Relaxed surfaces of GdCo3B2 (P6/mmm)

Miller indices refer to the conventional cell with roughly a = 5.1 Å, c = 3.0 Å. A slab's termination, or an adsorbate's site, needn't be the most stable one. Unless it was free, the lattice is the bulk crystal's, which may come from another functional.

A (11-20) slab (8 B, 12 Co and 4 Gd atoms), relaxed in RPBE:
24
Lattice="3.0257 0 0 0 8.7833 0 0 0 25.5202" pbc="T T F"
Co 1.513 2.255 7.824
B 0 2.901 8.925
Gd 0 0.076 8.99
Co 1.513 4.437 8.997
B 0 5.708 9.274
Co 1.513 6.621 10.155
Co 1.513 2.201 10.256
Co 1.513 0.001 11.452
B 0 1.465 11.505
B 0 7.327 11.469
Gd 0 4.35 11.555
Co 1.513 6.578 12.727
Co 1.513 2.187 12.794
B 0 5.856 14.016
Gd 0 8.742 13.966
B 0 2.935 14.052
Co 1.513 4.392 14.069
Co 1.513 6.593 15.264
Co 1.513 2.229 15.366
B 0 1.316 16.247
Co 1.513 0.045 16.524
Gd 0 4.467 16.53
B 0 7.292 16.594
Co 1.513 6.648 17.697

A (11-20) slab with H added as an adsorbate (16 B, 24 Co, 8 Gd and 1 H atoms, net moment 0.3 μB), relaxed in RPBE with the first 26 atoms held:
49
Lattice="6.0514 0 0 0 8.7833 0 0 0 25.5202" pbc="T T F"
Co 1.513 2.255 6.574
Co 4.539 2.255 6.574
Gd 0 0.076 7.74
Gd 3.026 0.076 7.74
B 0 2.901 7.675
B 3.026 2.901 7.675
Co 1.513 4.437 7.747
Co 4.539 4.437 7.747
B 0 5.708 8.024
B 3.026 5.708 8.024
Co 1.513 6.621 8.905
Co 4.539 6.621 8.905
Co 1.513 2.201 9.006
Co 4.539 2.201 9.006
Co 1.513 0.001 10.202
Co 4.539 0.001 10.202
B 0 7.327 10.219
B 3.026 7.327 10.219
B 0 1.465 10.255
B 3.026 1.465 10.255
Gd 0 4.35 10.305
Gd 3.026 4.35 10.305
Co 1.513 2.187 11.544
Co 4.539 2.187 11.544
Co 1.513 6.578 11.477
Co 4.539 6.578 11.477
Gd 0 8.741 12.714
Gd 3.025 8.741 12.714
B 0 2.938 12.806
B 3.025 2.938 12.806
Co 1.513 4.396 12.832
Co 4.539 4.397 12.811
B 3.026 5.858 12.776
B 6.051 5.858 12.776
Co 1.513 6.603 14.005
Co 4.539 6.593 14.022
Co 1.513 2.223 14.123
Co 4.539 2.237 14.119
B 0.002 1.313 14.991
B 3.024 1.313 14.991
Co 1.513 0.021 15.269
Co 4.539 0.052 15.266
Gd 0.011 4.467 15.297
Gd 3.015 4.467 15.297
B 0.002 7.312 15.363
B 3.024 7.312 15.363
Co 1.513 6.61 16.437
Co 4.539 6.693 16.473
H 1.513 5.154 17.142

A (11-20) slab with H added as an adsorbate (16 B, 24 Co, 8 Gd and 1 H atoms, net moment 1.4 μB), relaxed in RPBE with the first 26 atoms held:
49
Lattice="6.0514 0 0 0 8.7833 0 0 0 25.5202" pbc="T T F"
Co 1.513 2.255 6.574
Co 4.539 2.255 6.574
Gd 0 0.076 7.74
Gd 3.026 0.076 7.74
B 0 2.901 7.675
B 3.026 2.901 7.675
Co 1.513 4.437 7.747
Co 4.539 4.437 7.747
B 0 5.708 8.024
B 3.026 5.708 8.024
Co 1.513 6.621 8.905
Co 4.539 6.621 8.905
Co 1.513 2.201 9.006
Co 4.539 2.201 9.006
Co 1.513 0.001 10.202
Co 4.539 0.001 10.202
B 0 7.327 10.219
B 3.026 7.327 10.219
B 0 1.465 10.255
B 3.026 1.465 10.255
Gd 0 4.35 10.305
Gd 3.026 4.35 10.305
Co 1.513 2.187 11.544
Co 4.539 2.187 11.544
Co 1.513 6.578 11.477
Co 4.539 6.578 11.477
Gd 0 8.725 12.664
Gd 3.026 8.72 12.657
B 0 3.026 12.773
Co 1.569 4.397 12.833
Co 4.482 4.397 12.833
B 0 5.842 12.829
B 3.026 5.878 12.814
B 3.026 2.754 13.13
Co 1.525 6.61 14.031
Co 4.526 6.61 14.031
Co 1.279 2.199 14.087
Co 4.773 2.199 14.087
B 3.026 1.622 14.69
B 0 0.992 15.085
Co 1.775 0.079 15.216
Co 4.276 0.079 15.216
Gd 0 4.463 15.243
Gd 3.026 4.517 15.305
B 0 7.981 15.405
B 3.026 7.298 15.535
Co 1.255 6.755 16.429
Co 4.796 6.755 16.429
H 0 5.889 17.258

A (11-20) slab (16 B, 24 Co and 8 Gd atoms, net moment 1.3 μB), relaxed in RPBE with the first 26 atoms held:
48
Lattice="6.0514 0 0 0 8.7833 0 0 0 25.5202" pbc="T T F"
Co 1.513 2.255 6.574
Co 4.539 2.255 6.574
Gd 0 0.076 7.74
Gd 3.026 0.076 7.74
B 0 2.901 7.675
B 3.026 2.901 7.675
Co 1.513 4.437 7.747
Co 4.539 4.437 7.747
B 0 5.708 8.024
B 3.026 5.708 8.024
Co 1.513 6.621 8.905
Co 4.539 6.621 8.905
Co 1.513 2.201 9.006
Co 4.539 2.201 9.006
Co 1.513 0.001 10.202
Co 4.539 0.001 10.202
B 0 7.327 10.219
B 3.026 7.327 10.219
B 0 1.465 10.255
B 3.026 1.465 10.255
Gd 0 4.35 10.305
Gd 3.026 4.35 10.305
Co 1.513 2.187 11.544
Co 4.539 2.187 11.544
Co 1.513 6.578 11.477
Co 4.539 6.578 11.477
Gd 0 8.727 12.657
Gd 3.026 8.716 12.673
B 0 3.039 12.753
Co 1.585 4.397 12.833
Co 4.466 4.397 12.833
B 0 5.819 12.817
B 3.026 5.893 12.822
B 3.026 2.771 13.136
Co 1.489 6.601 14.033
Co 4.563 6.601 14.033
Co 1.283 2.205 14.071
Co 4.769 2.205 14.071
B 3.026 1.645 14.706
B 0 1.007 15.076
Co 1.777 0.11 15.237
Co 4.275 0.11 15.237
Gd 0 4.332 15.253
Gd 3.026 4.566 15.346
B 0 8.039 15.44
B 3.026 7.339 15.47
Co 1.249 6.737 16.372
Co 4.802 6.737 16.372
